Relaxed structures from a DFT study of interstitial H in amorphous InGaZnO4

They can include metastable forms and reference structures, such as a clean host or a free molecule. Learned potentials proposed many of the starting structures, and made any amorphous part.

A periodic cell (24 Ga, 1 H, 24 In, 96 O and 24 Zn atoms, charge -1), relaxed in r2SCAN:
169
Lattice="12.8387 0 0 0 12.8387 0 0 0 12.8387" pbc="T T T"
O 2.454 6.001 0.14
O 12.614 9.305 0.165
In 6.717 12.228 0.234
In 12.567 12.545 0.264
O 5.547 1.14 0.45
H 4.054 2.873 0.545
O 6.848 3.972 0.531
O 9.841 6.627 0.459
Zn 3.048 10.553 0.504
Zn 11.331 2.808 0.642
O 7.052 10.021 0.579
In 0.845 7.594 0.655
O 9.944 9.723 0.651
In 1.438 2.356 0.792
In 8.5 8.259 0.808
Zn 9.459 11.59 0.945
O 2.744 8.546 0.987
O 4.928 6.373 1.107
O 4.75 11.381 1.343
O 1.504 11.6 1.33
Zn 4.229 0.367 1.56
O 12.533 1.566 1.646
Zn 8.562 3.843 1.56
Ga 3.428 5.229 1.632
O 11.236 11.871 1.726
Zn 11.651 9.923 1.786
Zn 10.879 6.037 2.007
O 7.976 12.341 1.963
O 1.789 4.007 2.061
O 10.545 4.073 2.188
O 2.66 1.166 2.269
O 12.731 6.685 2.297
O 4.429 3.774 2.38
In 6.126 10.09 2.491
O 7.568 8.319 2.683
O 7.62 2.415 2.803
O 7.601 5.333 2.801
Zn 6.049 6.888 2.759
Ga 3.057 8.168 2.835
O 2.799 6.331 3.045
Ga 1.833 12.369 2.962
Zn 11.739 0.401 3.099
Ga 8.303 0.787 3.249
O 4.815 8.558 3.178
In 6.224 3.849 3.432
O 1.633 9.059 3.508
O 10.138 1.389 3.645
In 2.957 2.814 3.559
In 0.742 5.177 3.577
O 10.037 6.752 3.597
O 11.291 9.328 3.584
Ga 10.645 3.191 3.799
Zn 12.784 8.117 3.821
Zn 9.273 8.493 3.782
O 3.136 11.747 4.09
O 0.467 12.797 4.084
Ga 8.734 5.683 4.22
O 5.359 5.77 4.305
O 12.343 3.604 4.36
O 6.107 10.595 4.479
O 9.315 4.001 4.819
O 2.32 4.352 4.786
O 8.211 12.694 4.835
O 4.252 1.863 4.852
Ga 3.545 5.767 4.889
Zn 2.229 10.199 4.937
O 0.094 6.625 4.996
Zn 5.086 9 5.168
O 9.011 9.536 5.321
Zn 4.139 12.795 5.352
O 3.417 7.492 5.465
O 6.605 3.699 5.575
In 11.005 10.076 5.584
Zn 9.803 0.666 5.727
Ga 7.097 11.495 5.718
O 11.056 12.109 5.746
O 8.139 6.36 5.823
O 0.592 10.302 6.004
Ga 8.304 3.303 6.216
In 0.222 12.381 6.194
O 3.712 9.995 6.286
In 12.536 3.227 6.406
In 6.109 6.052 6.38
O 5.818 12.779 6.426
O 10.693 2.347 6.471
In 4.771 2.974 6.515
O 4.17 5.001 6.639
O 6.119 8.152 6.582
Zn 8.029 8.706 6.739
O 0.658 1.48 6.763
Ga 12.797 6.482 6.765
O 8.388 1.565 7
O 2.706 12.639 6.979
O 0.774 4.798 7.144
O 11.457 8.932 7.25
O 7.404 10.609 7.348
Zn 9.329 6.047 7.37
In 3.115 8.16 7.357
O 11.249 5.874 7.605
Ga 6.795 0.874 7.687
O 0.999 7.721 7.662
Ga 3.298 11.098 7.713
O 3.135 2.653 7.815
O 8.633 4.232 7.793
Ga 2.028 1.242 7.94
Ga 0.284 9.676 7.88
O 5.985 2.481 8.129
In 2.523 4.597 8.22
O 12.63 11.482 8.23
O 8.89 7.718 8.301
Zn 5.982 9.699 8.304
In 9.992 2.309 8.436
O 2.168 9.85 8.521
O 6.075 5.748 8.551
O 2.995 6.513 8.813
Zn 10.533 8.791 8.929
O 4.619 8.474 8.954
O 4.573 11.136 9.004
O 11.873 3.248 9.079
Ga 11.778 5.072 9.189
O 7.114 0.122 9.312
In 7.002 3.923 9.303
Ga 4.753 6.689 9.421
O 10.854 0.725 9.532
O 1.253 0.814 9.548
Ga 1.158 7.505 9.611
O 10.023 10.628 9.64
Ga 11.447 11.835 9.555
O 0.573 5.743 9.723
O 12.703 8.897 9.736
In 8.082 11.272 10.038
Zn 5.31 12.609 10.05
O 8.759 2.758 10.056
O 7.17 9.315 10.086
In 8.157 7.415 10.227
Zn 3.535 9.739 10.237
O 2.612 3.888 10.261
O 10.524 5.512 10.454
O 3.862 0.925 10.583
In 12.488 1.849 10.613
O 7.695 5.407 10.761
Ga 2.277 0.011 10.898
Ga 3.908 2.767 10.911
O 10.101 8.186 10.914
O 5.675 3.282 10.971
O 2.105 8.103 11.114
O 4.656 6.368 11.204
Zn 9.257 4.325 11.261
Zn 0.744 9.895 11.264
O 6.14 11.359 11.292
O 12.122 11.362 11.293
O 2.413 11.068 11.362
In 1.282 4.966 11.562
In 9.104 1.374 11.694
Zn 10.856 9.846 11.734
Ga 10.908 6.75 11.787
Ga 6.245 9.463 11.785
O 4.463 9.14 11.93
O 8.721 12.12 11.979
O 1.222 0.848 12.136
O 11.178 1.168 12.157
O 0.135 3.354 12.161
O 12.612 6.377 12.231
O 7.137 7.652 12.166
Ga 3.603 7.499 12.336
Ga 6.662 2.39 12.414
In 6.23 5.654 12.379
O 3.346 2.996 12.726
O 9.572 3.258 12.774

A periodic cell (24 Ga, 1 H, 24 In, 96 O and 24 Zn atoms, charge -1), relaxed in HSE06:
169
Lattice="12.8387 0 0 0 12.8387 0 0 0 12.8387" pbc="T T T"
O 2.461 5.996 0.125
O 12.622 9.289 0.173
In 6.724 12.246 0.248
In 12.553 12.567 0.254
O 5.553 1.143 0.462
H 4.05 2.867 0.536
O 6.848 4 0.499
O 9.863 6.662 0.467
Zn 3.014 10.564 0.522
Zn 11.337 2.834 0.627
O 7.046 10.035 0.591
In 0.844 7.579 0.663
O 9.941 9.729 0.665
In 1.438 2.357 0.791
In 8.506 8.271 0.806
Zn 9.458 11.595 0.946
O 2.733 8.537 0.977
O 4.934 6.369 1.095
O 1.484 11.623 1.345
O 4.733 11.376 1.351
Zn 4.229 0.366 1.565
O 12.532 1.575 1.628
Zn 8.551 3.848 1.553
Ga 3.438 5.232 1.624
O 11.242 11.878 1.711
Zn 11.656 9.936 1.798
Zn 10.874 6.035 2.019
O 7.988 12.374 1.952
O 1.8 4.002 2.054
O 10.544 4.069 2.198
O 2.659 1.178 2.276
O 12.743 6.667 2.299
O 4.442 3.781 2.377
In 6.1 10.073 2.476
O 7.569 8.308 2.661
O 7.61 2.42 2.803
O 7.604 5.316 2.818
Zn 6.049 6.877 2.755
Ga 3.058 8.157 2.825
O 2.807 6.326 3.032
Ga 1.815 12.394 2.973
Zn 11.736 0.414 3.078
O 4.811 8.549 3.169
Ga 8.3 0.8 3.252
In 6.225 3.85 3.442
In 2.976 2.828 3.545
O 1.648 9.047 3.513
In 0.748 5.164 3.57
O 10.029 6.729 3.611
O 11.314 9.315 3.594
O 10.136 1.391 3.653
Ga 10.643 3.19 3.803
Zn 12.804 8.097 3.835
Zn 9.266 8.468 3.78
O 3.112 11.774 4.103
O 0.443 12.804 4.091
Ga 8.737 5.655 4.236
O 5.356 5.758 4.303
O 12.343 3.6 4.357
O 6.11 10.585 4.448
O 9.317 3.978 4.836
O 2.32 4.352 4.764
O 8.198 12.701 4.829
O 4.237 1.886 4.862
Ga 3.546 5.763 4.884
Zn 2.23 10.207 4.935
O 0.101 6.593 5
Zn 5.088 8.995 5.166
O 9.029 9.496 5.321
Zn 4.107 12.825 5.376
O 3.404 7.478 5.467
O 6.601 3.685 5.571
In 10.994 10.066 5.578
Zn 9.8 0.66 5.73
Ga 7.064 11.506 5.693
O 8.133 6.315 5.835
O 11.037 12.086 5.772
O 0.604 10.324 6.014
Ga 8.29 3.307 6.233
In 0.189 12.377 6.199
O 3.712 9.982 6.288
In 12.56 3.192 6.38
In 6.102 6.034 6.374
O 5.822 12.797 6.413
O 10.725 2.328 6.498
In 4.771 2.975 6.523
O 4.164 4.985 6.622
O 6.115 8.113 6.55
Zn 8.002 8.706 6.729
O 0.684 1.456 6.752
Ga 12.814 6.449 6.768
O 8.402 1.568 7.002
O 2.751 12.64 7.019
O 0.765 4.758 7.161
O 11.461 8.967 7.254
O 7.362 10.589 7.295
Zn 9.33 6.049 7.385
In 3.116 8.147 7.351
O 11.258 5.89 7.619
Ga 6.808 0.871 7.678
O 0.997 7.706 7.656
Ga 3.299 11.074 7.717
O 3.136 2.651 7.819
O 8.636 4.225 7.804
Ga 2.038 1.233 7.95
Ga 0.285 9.686 7.879
O 6.004 2.48 8.111
In 2.528 4.587 8.215
O 12.644 11.488 8.247
O 8.878 7.724 8.314
Zn 5.978 9.722 8.328
In 10.004 2.311 8.445
O 6.046 5.704 8.53
O 2.17 9.826 8.512
O 3.001 6.497 8.79
O 4.628 8.453 8.93
Zn 10.512 8.822 8.916
O 4.559 11.113 9.021
O 11.852 3.262 9.121
Ga 11.78 5.082 9.195
O 7.099 0.083 9.286
In 7 3.92 9.3
Ga 4.753 6.673 9.405
O 10.892 0.734 9.514
O 1.257 0.838 9.56
Ga 1.155 7.511 9.598
O 10.007 10.657 9.622
Ga 11.447 11.838 9.557
O 0.574 5.753 9.729
O 12.713 8.905 9.735
O 8.758 2.755 10.052
O 7.182 9.344 10.106
In 8.093 11.297 10.09
Zn 5.301 12.593 10.052
In 8.173 7.446 10.243
Zn 3.524 9.711 10.239
O 2.627 3.901 10.259
O 10.532 5.53 10.462
O 3.853 0.92 10.587
In 12.48 1.855 10.613
O 7.685 5.437 10.738
Ga 2.267 0.015 10.904
Ga 3.905 2.761 10.907
O 10.112 8.197 10.919
O 5.674 3.255 10.954
O 2.129 8.103 11.083
Zn 9.247 4.34 11.232
O 4.67 6.376 11.192
Zn 0.742 9.899 11.261
O 6.148 11.378 11.318
O 12.11 11.364 11.303
O 2.402 11.073 11.367
In 1.288 4.968 11.552
In 9.08 1.415 11.733
Ga 10.92 6.759 11.792
Ga 6.245 9.482 11.795
Zn 10.882 9.831 11.762
O 4.474 9.127 11.923
O 8.722 12.145 11.988
O 1.213 0.848 12.141
O 11.161 1.19 12.147
O 0.159 3.356 12.156
O 12.625 6.383 12.227
O 7.156 7.668 12.17
Ga 3.599 7.497 12.317
Ga 6.654 2.402 12.416
In 6.238 5.681 12.365
O 3.343 2.975 12.721
O 9.583 3.306 12.768

A periodic cell (24 Ga, 24 In, 96 O and 24 Zn atoms), relaxed in r2SCAN:
168
Lattice="12.8387 0 0 0 12.8387 0 0 0 12.8387" pbc="T T T"
Ga 5.428 2.858 0.039
O 2.467 6.045 0.184
O 12.63 9.359 0.211
In 6.76 12.215 0.222
In 12.663 12.605 0.211
O 5.65 1.122 0.524
O 6.755 4.003 0.52
O 9.807 6.648 0.515
Zn 3.074 10.561 0.513
Zn 11.356 2.783 0.596
O 9.934 9.808 0.636
O 7.046 10.025 0.573
In 0.827 7.654 0.743
In 1.609 2.392 0.809
In 8.512 8.326 0.821
O 2.755 8.572 1.008
Zn 9.473 11.684 1.023
O 4.947 6.402 1.162
O 4.784 11.382 1.336
O 1.556 11.654 1.319
Zn 8.462 3.597 1.505
Zn 4.263 0.348 1.578
O 12.61 1.579 1.581
Ga 3.467 5.231 1.655
O 11.285 11.948 1.675
Zn 11.642 9.996 1.787
Zn 10.834 6.017 2.045
O 1.88 4.027 2.097
O 10.444 4.043 2.087
O 7.901 12.25 2.074
O 2.731 1.177 2.31
O 12.705 6.665 2.331
O 4.52 3.775 2.394
In 6.18 10.14 2.53
O 7.595 8.36 2.706
O 7.583 5.358 2.826
Zn 6.068 6.917 2.805
O 7.569 2.382 2.861
Ga 3.08 8.179 2.858
Ga 1.86 12.395 2.971
Zn 11.776 0.466 3.057
O 2.821 6.338 3.074
O 4.834 8.592 3.203
Ga 8.274 0.749 3.294
In 6.253 3.896 3.532
O 1.622 9.034 3.526
O 10.124 1.392 3.613
In 3.031 2.831 3.583
In 0.767 5.192 3.589
O 11.281 9.35 3.581
Ga 10.584 3.207 3.724
O 10.05 6.76 3.652
Zn 9.289 8.519 3.796
Zn 12.752 8.107 3.853
O 0.487 0.013 4.073
O 3.145 11.741 4.106
Ga 8.72 5.706 4.239
O 12.296 3.62 4.273
O 5.358 5.807 4.365
O 6.138 10.578 4.546
O 9.305 4.01 4.821
O 2.319 4.344 4.819
O 4.276 1.875 4.917
Ga 3.538 5.779 4.924
Zn 2.219 10.197 4.945
O 8.239 12.681 4.891
O 0.08 6.619 5.04
Zn 5.07 9.001 5.195
O 8.999 9.565 5.349
Zn 4.17 12.784 5.364
O 3.416 7.499 5.499
O 6.599 3.759 5.648
In 11.005 10.1 5.593
Zn 9.819 0.694 5.742
O 11.066 12.132 5.689
Ga 7.142 11.474 5.772
O 8.128 6.367 5.861
O 0.584 10.333 6.024
Ga 8.303 3.342 6.245
In 0.214 12.408 6.171
In 12.54 3.197 6.295
O 3.69 9.966 6.306
In 6.094 6.068 6.439
O 10.711 2.339 6.511
O 5.84 12.742 6.451
In 4.751 3.019 6.565
O 6.14 8.19 6.637
O 0.709 1.496 6.738
O 4.138 5.029 6.684
Zn 8.078 8.654 6.746
Ga 12.734 6.477 6.81
O 8.373 1.601 6.976
O 2.753 12.635 6.981
O 0.679 4.765 7.155
O 11.451 8.943 7.255
Zn 9.308 6.017 7.407
In 3.039 8.131 7.385
O 7.457 10.613 7.465
Ga 6.786 0.918 7.668
O 11.212 5.91 7.727
O 0.965 7.696 7.709
Ga 3.304 11.081 7.722
Ga 2.065 1.222 7.926
O 3.152 2.662 7.909
O 8.647 4.211 7.855
Ga 0.25 9.731 7.903
O 5.974 2.501 8.148
In 2.408 4.568 8.232
O 12.518 11.527 8.227
O 8.901 7.702 8.318
Zn 5.926 9.558 8.258
In 9.941 2.325 8.455
O 2.115 9.88 8.523
O 6.082 5.75 8.607
O 2.943 6.417 8.885
O 4.515 8.406 8.948
Zn 10.569 8.728 8.962
O 4.584 11.065 9.01
O 11.831 3.182 9.175
O 7.103 0.156 9.287
Ga 11.713 5.021 9.269
In 6.929 3.891 9.415
O 10.28 0.496 9.456
O 1.258 0.741 9.51
Ga 4.704 6.638 9.452
Ga 1.078 7.511 9.647
In 8.013 11.18 9.628
Ga 11.363 11.857 9.58
O 12.653 8.923 9.749
O 0.499 5.748 9.768
O 9.988 10.544 9.757
O 7.103 9.245 10.017
Zn 5.33 12.573 10.021
O 8.656 2.722 10.111
In 8.143 7.382 10.229
Zn 3.492 9.7 10.237
O 2.203 3.652 10.258
O 3.858 0.871 10.495
O 10.525 5.346 10.637
In 0.107 2.134 10.658
Ga 3.706 2.716 10.81
O 7.689 5.382 10.838
O 10.086 8.115 10.923
Ga 2.306 12.777 10.859
O 5.458 3.312 10.952
O 2.088 8.108 11.106
O 4.642 6.382 11.249
O 6.255 11.364 11.237
Zn 0.682 9.9 11.302
O 12.085 11.389 11.293
In 9.477 1.213 11.365
Zn 9.167 4.198 11.396
O 2.381 11.027 11.373
In 1.259 5.084 11.632
Zn 10.755 9.879 11.694
Ga 10.873 6.713 11.846
Ga 6.256 9.497 11.751
O 11.497 1.25 11.895
O 4.468 9.165 11.924
O 1.404 0.917 12.122
O 7.167 7.704 12.165
O 8.704 12.364 12.165
O 0.201 3.472 12.343
O 12.609 6.485 12.262
Ga 3.58 7.541 12.342
In 6.266 5.786 12.435
O 3.529 2.981 12.694
O 9.465 2.89 12.771
